Relaxed structures from a DFT study of Si3H8 adsorbed on Ni/Si-terminated NiSi(111) precovered with 2.6 Si per nm²

They can include metastable forms and reference structures, such as a clean host or a free molecule. Learned potentials proposed many of the starting structures, and made any amorphous part.

A slab (H8Ni42Si54), relaxed in rev-vdW-DF2 with the first 51 atoms held:
104
Lattice="12.2077 0 0 -3.6401 9.4845 0 0 0 27.5" pbc="T T F"
Si 10.925 0.632 6
Si 5.643 3.794 6
Si 0.36 6.955 6
Ni 10.224 2.833 6.214
Ni 4.942 5.995 6.214
Ni -0.341 9.156 6.214
Si 5.426 0.475 6.349
Si 0.144 3.637 6.349
Si 7.069 6.798 6.349
Si 1.746 1.488 6.425
Si 8.671 4.65 6.425
Si 3.389 7.811 6.425
Ni 3.874 2.291 6.56
Ni -1.409 5.453 6.56
Ni 5.516 8.614 6.56
Si 8.455 1.331 6.774
Si 3.172 4.492 6.774
Si -2.11 7.654 6.774
Ni 6.365 2.25 7.511
Ni 1.083 5.412 7.511
Ni 8.008 8.573 7.511
Ni -0.119 1.743 7.78
Ni 6.806 4.905 7.78
Ni 1.523 8.066 7.78
Si 9.998 2.662 8.517
Si 4.716 5.824 8.517
Si -0.567 8.985 8.517
Ni 2.372 1.702 8.731
Ni 9.297 4.863 8.731
Ni 4.015 8.025 8.731
Si 6.102 0.357 8.942
Si 4.499 2.505 8.866
Si 0.82 3.518 8.942
Si -0.783 5.667 8.866
Si 7.745 6.68 8.942
Si 6.142 8.828 8.866
Ni 8.229 1.16 9.077
Ni 2.947 4.321 9.077
Ni -2.336 7.483 9.077
Si 0.603 0.2 9.291
Si 7.528 3.361 9.291
Si 2.246 6.522 9.291
Ni 10.721 1.119 10.028
Ni 5.438 4.28 10.028
Ni 0.156 7.441 10.028
Ni 4.236 0.612 10.296
Ni -1.046 3.773 10.296
Ni 5.879 6.934 10.296
Si 2.147 1.531 11.033
Si 9.072 4.692 11.033
Si 3.789 7.854 11.033
Ni 6.74 0.563 11.227
Ni 1.459 3.725 11.231
Ni 8.384 6.887 11.231
Si 8.87 1.349 11.421
Si 5.189 2.382 11.437
Si 3.592 4.514 11.433
Si -0.095 5.542 11.435
Si -1.691 7.675 11.43
Si 6.833 8.703 11.438
Ni 0.388 0.018 11.608
Ni 7.311 3.182 11.609
Ni 2.028 6.34 11.608
Si -0.307 2.228 11.789
Si 6.613 5.393 11.797
Si 1.33 8.552 11.796
Ni 9.789 3.14 12.54
Ni 4.499 6.314 12.562
Ni -0.779 9.471 12.553
Ni 3.333 2.548 12.809
Ni -1.953 5.71 12.808
Ni 4.974 8.875 12.814
Si 6.559 0.33 13.547
Si 1.266 3.48 13.555
Si 8.206 6.653 13.557
Ni 5.73 2.456 13.722
Ni 0.438 5.614 13.721
Ni 7.369 8.782 13.725
Si 9.593 1.181 14.004
Ni -0.444 1.806 13.985
Si 7.89 2.929 13.989
Si 4.323 4.335 14.029
Ni 6.494 4.966 13.996
Si 2.596 6.047 13.991
Si -0.965 7.504 14.02
Ni 1.215 8.123 13.995
Si -2.679 9.244 13.994
Si 4.206 0.849 14.338
Si -1.1 4.019 14.329
Si 5.851 7.172 14.345
Si 2.04 1.677 14.903
Si 8.944 4.851 14.93
Si 3.673 7.969 14.852
H 8.347 0.477 16.715
H -0.326 1.848 16.899
H 7.263 7.466 17.009
H -2.616 8.141 17.116
H 8.497 2.687 17.709
Si 8.261 8.258 17.792
Si 8.904 1.256 17.869
Si 11.239 1.028 17.977
H 8.293 0.715 19.122
H 8.363 7.662 19.158
H -0.494 1.562 19.294

A slab (H8Ni42Si54), relaxed in rev-vdW-DF2 with the first 51 atoms held:
104
Lattice="12.2077 0 0 -3.6401 9.4845 0 0 0 27.5" pbc="T T F"
Si 10.925 0.632 6
Si 5.643 3.794 6
Si 0.36 6.955 6
Ni 10.224 2.833 6.214
Ni 4.942 5.995 6.214
Ni -0.341 9.156 6.214
Si 5.426 0.475 6.349
Si 0.144 3.637 6.349
Si 7.069 6.798 6.349
Si 1.746 1.488 6.425
Si 8.671 4.65 6.425
Si 3.389 7.811 6.425
Ni 3.874 2.291 6.56
Ni -1.409 5.453 6.56
Ni 5.516 8.614 6.56
Si 8.455 1.331 6.774
Si 3.172 4.492 6.774
Si -2.11 7.654 6.774
Ni 6.365 2.25 7.511
Ni 1.083 5.412 7.511
Ni 8.008 8.573 7.511
Ni -0.119 1.743 7.78
Ni 6.806 4.905 7.78
Ni 1.523 8.066 7.78
Si 9.998 2.662 8.517
Si 4.716 5.824 8.517
Si -0.567 8.985 8.517
Ni 2.372 1.702 8.731
Ni 9.297 4.863 8.731
Ni 4.015 8.025 8.731
Si 6.102 0.357 8.942
Si 4.499 2.505 8.866
Si 0.82 3.518 8.942
Si -0.783 5.667 8.866
Si 7.745 6.68 8.942
Si 6.142 8.828 8.866
Ni 8.229 1.16 9.077
Ni 2.947 4.321 9.077
Ni -2.336 7.483 9.077
Si 0.603 0.2 9.291
Si 7.528 3.361 9.291
Si 2.246 6.522 9.291
Ni 10.721 1.119 10.028
Ni 5.438 4.28 10.028
Ni 0.156 7.441 10.028
Ni 4.236 0.612 10.296
Ni -1.046 3.773 10.296
Ni 5.879 6.934 10.296
Si 2.147 1.531 11.033
Si 9.072 4.692 11.033
Si 3.789 7.854 11.033
Ni 6.743 0.564 11.229
Ni 1.459 3.725 11.23
Ni 8.383 6.886 11.231
Si 8.875 1.351 11.432
Si 5.19 2.381 11.435
Si 3.591 4.512 11.431
Si -0.093 5.542 11.435
Si -1.694 7.673 11.422
Si 6.833 8.704 11.436
Ni 0.387 0.02 11.611
Ni 7.312 3.178 11.608
Ni 2.03 6.342 11.609
Si -0.311 2.231 11.794
Si 6.613 5.39 11.795
Si 1.335 8.553 11.788
Ni -0.778 9.466 12.546
Ni 9.783 3.148 12.557
Ni 4.503 6.308 12.553
Ni 3.333 2.546 12.807
Ni -1.95 5.712 12.814
Ni 4.976 8.87 12.808
Si 6.554 0.319 13.552
Si 1.28 3.485 13.554
Si 8.199 6.646 13.553
Ni 5.724 2.45 13.721
Ni 0.445 5.613 13.718
Ni 7.371 8.775 13.722
Si 9.603 1.173 14.026
Ni -0.431 1.798 13.989
Si 7.883 2.899 13.995
Si 4.316 4.338 14.025
Ni 6.493 4.961 13.992
Si 2.603 6.075 13.995
Si -0.964 7.502 14.005
Ni 1.206 8.121 13.981
Si -2.677 9.239 13.996
Si 4.195 0.848 14.332
Si -1.077 4.007 14.337
Si 5.843 7.171 14.338
Si 2.029 1.678 14.912
Si 8.957 4.819 14.883
Si 3.675 7.996 14.902
H -1.433 6.795 16.66
H 2.088 5.265 16.861
H 0.3 3.67 17.264
H 1.693 8.878 17.289
Si 0.942 4.926 17.762
Si -0.585 6.709 17.894
H 3.292 0.422 18.118
Si 0.561 8.728 18.256
H 1.487 4.675 19.132
H -1.506 6.465 19.051
H 1.126 8.713 19.639

A slab (H8Ni42Si54), relaxed in rev-vdW-DF2 with the first 51 atoms held:
104
Lattice="12.2077 0 0 -3.6401 9.4845 0 0 0 27.5" pbc="T T F"
Si 10.925 0.632 6
Si 5.643 3.794 6
Si 0.36 6.955 6
Ni 10.224 2.833 6.214
Ni 4.942 5.995 6.214
Ni -0.341 9.156 6.214
Si 5.426 0.475 6.349
Si 0.144 3.637 6.349
Si 7.069 6.798 6.349
Si 1.746 1.488 6.425
Si 8.671 4.65 6.425
Si 3.389 7.811 6.425
Ni 3.874 2.291 6.56
Ni -1.409 5.453 6.56
Ni 5.516 8.614 6.56
Si 8.455 1.331 6.774
Si 3.172 4.492 6.774
Si -2.11 7.654 6.774
Ni 6.365 2.25 7.511
Ni 1.083 5.412 7.511
Ni 8.008 8.573 7.511
Ni -0.119 1.743 7.78
Ni 6.806 4.905 7.78
Ni 1.523 8.066 7.78
Si 9.998 2.662 8.517
Si 4.716 5.824 8.517
Si -0.567 8.985 8.517
Ni 2.372 1.702 8.731
Ni 9.297 4.863 8.731
Ni 4.015 8.025 8.731
Si 6.102 0.357 8.942
Si 4.499 2.505 8.866
Si 0.82 3.518 8.942
Si -0.783 5.667 8.866
Si 7.745 6.68 8.942
Si 6.142 8.828 8.866
Ni 8.229 1.16 9.077
Ni 2.947 4.321 9.077
Ni -2.336 7.483 9.077
Si 0.603 0.2 9.291
Si 7.528 3.361 9.291
Si 2.246 6.522 9.291
Ni 10.721 1.119 10.028
Ni 5.438 4.28 10.028
Ni 0.156 7.441 10.028
Ni 4.236 0.612 10.296
Ni -1.046 3.773 10.296
Ni 5.879 6.934 10.296
Si 2.147 1.531 11.033
Si 9.072 4.692 11.033
Si 3.789 7.854 11.033
Ni 6.742 0.564 11.231
Ni 1.459 3.725 11.231
Ni 8.382 6.886 11.227
Si 8.874 1.353 11.433
Si 5.188 2.381 11.435
Si 3.591 4.513 11.43
Si -0.092 5.542 11.438
Si -1.695 7.672 11.421
Si 6.831 8.705 11.437
Ni 0.386 0.02 11.609
Ni 7.31 3.179 11.607
Ni 2.03 6.341 11.608
Si -0.312 2.232 11.797
Si 6.613 5.391 11.796
Si 1.335 8.551 11.789
Ni -0.776 9.463 12.54
Ni 9.782 3.152 12.562
Ni 4.503 6.309 12.553
Ni 3.329 2.549 12.809
Ni -1.951 5.713 12.814
Ni 4.975 8.871 12.809
Si 8.201 6.653 13.546
Si 6.548 0.318 13.555
Si 1.281 3.491 13.558
Ni 5.72 2.452 13.721
Ni 0.444 5.62 13.725
Ni 7.372 8.779 13.722
Si 9.605 1.173 14.029
Ni -0.431 1.804 13.996
Si 7.878 2.885 13.991
Si 4.318 4.343 14.02
Ni 6.498 4.962 13.995
Si 2.604 6.081 13.994
Si -0.972 7.504 14.003
Ni 1.198 8.129 13.985
Si -2.675 9.252 13.989
Si 4.183 0.858 14.329
Si -1.074 4.011 14.345
Si 5.848 7.172 14.339
Si 2.019 1.689 14.93
Si 8.956 4.807 14.85
Si 3.682 7.999 14.903
H -2.275 6.828 16.7
H 1.28 8.154 16.903
H 0.226 4.286 17.039
H 2.563 4.941 17.066
H -2.097 9.034 17.698
Si 1.256 5.075 17.782
Si -1.71 7.597 17.856
Si 0.621 7.337 17.973
H 1.398 4.486 19.149
H -2.332 7.063 19.107
H 1.094 7.859 19.296

A slab (H8Ni42Si54), relaxed in rev-vdW-DF2 with the first 51 atoms held:
104
Lattice="12.2077 0 0 -3.6401 9.4845 0 0 0 27.5" pbc="T T F"
Si 10.925 0.632 6
Si 5.643 3.794 6
Si 0.36 6.955 6
Ni 10.224 2.833 6.214
Ni 4.942 5.995 6.214
Ni -0.341 9.156 6.214
Si 5.426 0.475 6.349
Si 0.144 3.637 6.349
Si 7.069 6.798 6.349
Si 1.746 1.488 6.425
Si 8.671 4.65 6.425
Si 3.389 7.811 6.425
Ni 3.874 2.291 6.56
Ni -1.409 5.453 6.56
Ni 5.516 8.614 6.56
Si 8.455 1.331 6.774
Si 3.172 4.492 6.774
Si -2.11 7.654 6.774
Ni 6.365 2.25 7.511
Ni 1.083 5.412 7.511
Ni 8.008 8.573 7.511
Ni -0.119 1.743 7.78
Ni 6.806 4.905 7.78
Ni 1.523 8.066 7.78
Si 9.998 2.662 8.517
Si 4.716 5.824 8.517
Si -0.567 8.985 8.517
Ni 2.372 1.702 8.731
Ni 9.297 4.863 8.731
Ni 4.015 8.025 8.731
Si 6.102 0.357 8.942
Si 4.499 2.505 8.866
Si 0.82 3.518 8.942
Si -0.783 5.667 8.866
Si 7.745 6.68 8.942
Si 6.142 8.828 8.866
Ni 8.229 1.16 9.077
Ni 2.947 4.321 9.077
Ni -2.336 7.483 9.077
Si 0.603 0.2 9.291
Si 7.528 3.361 9.291
Si 2.246 6.522 9.291
Ni 10.721 1.119 10.028
Ni 5.438 4.28 10.028
Ni 0.156 7.441 10.028
Ni 4.236 0.612 10.296
Ni -1.046 3.773 10.296
Ni 5.879 6.934 10.296
Si 2.147 1.531 11.033
Si 9.072 4.692 11.033
Si 3.789 7.854 11.033
Ni 6.74 0.563 11.227
Ni 1.459 3.725 11.231
Ni 8.384 6.887 11.231
Si 8.87 1.349 11.421
Si 5.189 2.382 11.437
Si 3.592 4.514 11.433
Si -0.095 5.542 11.435
Si -1.691 7.675 11.43
Si 6.833 8.703 11.438
Ni 0.388 0.018 11.608
Ni 7.311 3.182 11.609
Ni 2.028 6.34 11.607
Si -0.307 2.228 11.79
Si 6.613 5.393 11.797
Si 1.33 8.552 11.796
Ni 9.789 3.14 12.54
Ni 4.499 6.314 12.562
Ni -0.78 9.471 12.553
Ni 3.333 2.548 12.809
Ni -1.953 5.71 12.809
Ni 4.974 8.875 12.814
Si 6.559 0.33 13.546
Si 1.266 3.48 13.555
Si 8.206 6.653 13.558
Ni 5.73 2.456 13.722
Ni 0.438 5.614 13.721
Ni 7.369 8.782 13.725
Si 9.593 1.181 14.003
Ni -0.444 1.806 13.985
Si 7.89 2.929 13.989
Si 4.323 4.335 14.029
Ni 6.494 4.966 13.996
Si 2.596 6.047 13.991
Si -0.965 7.504 14.02
Ni 1.216 8.123 13.995
Si -2.679 9.243 13.994
Si 4.206 0.849 14.338
Si -1.099 4.019 14.329
Si 5.851 7.172 14.345
Si 2.04 1.676 14.902
Si 8.944 4.85 14.929
Si 3.673 7.969 14.851
H 8.327 0.488 16.706
H -0.333 1.824 16.901
H 7.215 7.442 17.023
H -2.658 8.106 17.092
H 8.499 2.692 17.711
Si 8.23 8.233 17.787
Si 8.891 1.257 17.864
Si 11.224 1.007 17.974
H 8.274 0.715 19.114
H 8.35 7.64 19.154
H -0.508 1.534 19.294

A slab (H8Ni42Si54), relaxed in rev-vdW-DF2 with the first 51 atoms held:
104
Lattice="12.2077 0 0 -3.6401 9.4845 0 0 0 27.5" pbc="T T F"
Si 10.925 0.632 6
Si 5.643 3.794 6
Si 0.36 6.955 6
Ni 10.224 2.833 6.214
Ni 4.942 5.995 6.214
Ni -0.341 9.156 6.214
Si 5.426 0.475 6.349
Si 0.144 3.637 6.349
Si 7.069 6.798 6.349
Si 1.746 1.488 6.425
Si 8.671 4.65 6.425
Si 3.389 7.811 6.425
Ni 3.874 2.291 6.56
Ni -1.409 5.453 6.56
Ni 5.516 8.614 6.56
Si 8.455 1.331 6.774
Si 3.172 4.492 6.774
Si -2.11 7.654 6.774
Ni 6.365 2.25 7.511
Ni 1.083 5.412 7.511
Ni 8.008 8.573 7.511
Ni -0.119 1.743 7.78
Ni 6.806 4.905 7.78
Ni 1.523 8.066 7.78
Si 9.998 2.662 8.517
Si 4.716 5.824 8.517
Si -0.567 8.985 8.517
Ni 2.372 1.702 8.731
Ni 9.297 4.863 8.731
Ni 4.015 8.025 8.731
Si 6.102 0.357 8.942
Si 4.499 2.505 8.866
Si 0.82 3.518 8.942
Si -0.783 5.667 8.866
Si 7.745 6.68 8.942
Si 6.142 8.828 8.866
Ni 8.229 1.16 9.077
Ni 2.947 4.321 9.077
Ni -2.336 7.483 9.077
Si 0.603 0.2 9.291
Si 7.528 3.361 9.291
Si 2.246 6.522 9.291
Ni 10.721 1.119 10.028
Ni 5.438 4.28 10.028
Ni 0.156 7.441 10.028
Ni 4.236 0.612 10.296
Ni -1.046 3.773 10.296
Ni 5.879 6.934 10.296
Si 2.147 1.531 11.033
Si 9.072 4.692 11.033
Si 3.789 7.854 11.033
Ni 6.742 0.564 11.229
Ni 1.459 3.724 11.228
Ni 8.384 6.887 11.227
Si 8.874 1.354 11.43
Si 5.189 2.381 11.437
Si 3.591 4.512 11.431
Si -0.093 5.542 11.438
Si -1.692 7.674 11.427
Si 6.831 8.705 11.436
Ni 0.387 0.019 11.608
Ni 7.311 3.18 11.609
Ni 2.03 6.341 11.609
Si -0.313 2.231 11.795
Si 6.614 5.392 11.791
Si 1.332 8.552 11.794
Ni -0.778 9.468 12.549
Ni 9.784 3.151 12.558
Ni 4.502 6.308 12.555
Ni 3.331 2.548 12.809
Ni -1.95 5.713 12.813
Ni 4.973 8.873 12.808
Si 8.195 6.654 13.545
Si 6.552 0.323 13.552
Si 1.278 3.486 13.55
Ni 5.72 2.453 13.724
Ni 0.445 5.617 13.723
Ni 7.367 8.78 13.72
Si 9.601 1.177 14.022
Ni -0.432 1.802 13.993
Si 7.877 2.899 13.99
Si 4.314 4.339 14.025
Ni 6.489 4.963 13.985
Si 2.603 6.075 13.998
Si -0.964 7.503 14.017
Ni 1.208 8.127 13.993
Si -2.679 9.237 13.99
Si 4.193 0.85 14.342
Si -1.071 4.01 14.344
Si 5.841 7.175 14.339
Si 2.023 1.675 14.907
Si 8.958 4.823 14.853
Si 3.673 7.999 14.901
H 8.479 8.051 16.893
H -1.687 6.744 16.966
H 8.76 2.196 17.098
H 6.837 5.026 17.196
Si 9.261 7.067 17.708
H 10.705 3.466 17.798
Si 9.277 3.16 18.12
Si 7.986 5.135 18.154
H -2.565 7.721 18.999
H 9.227 2.496 19.459
H 7.393 5.293 19.524
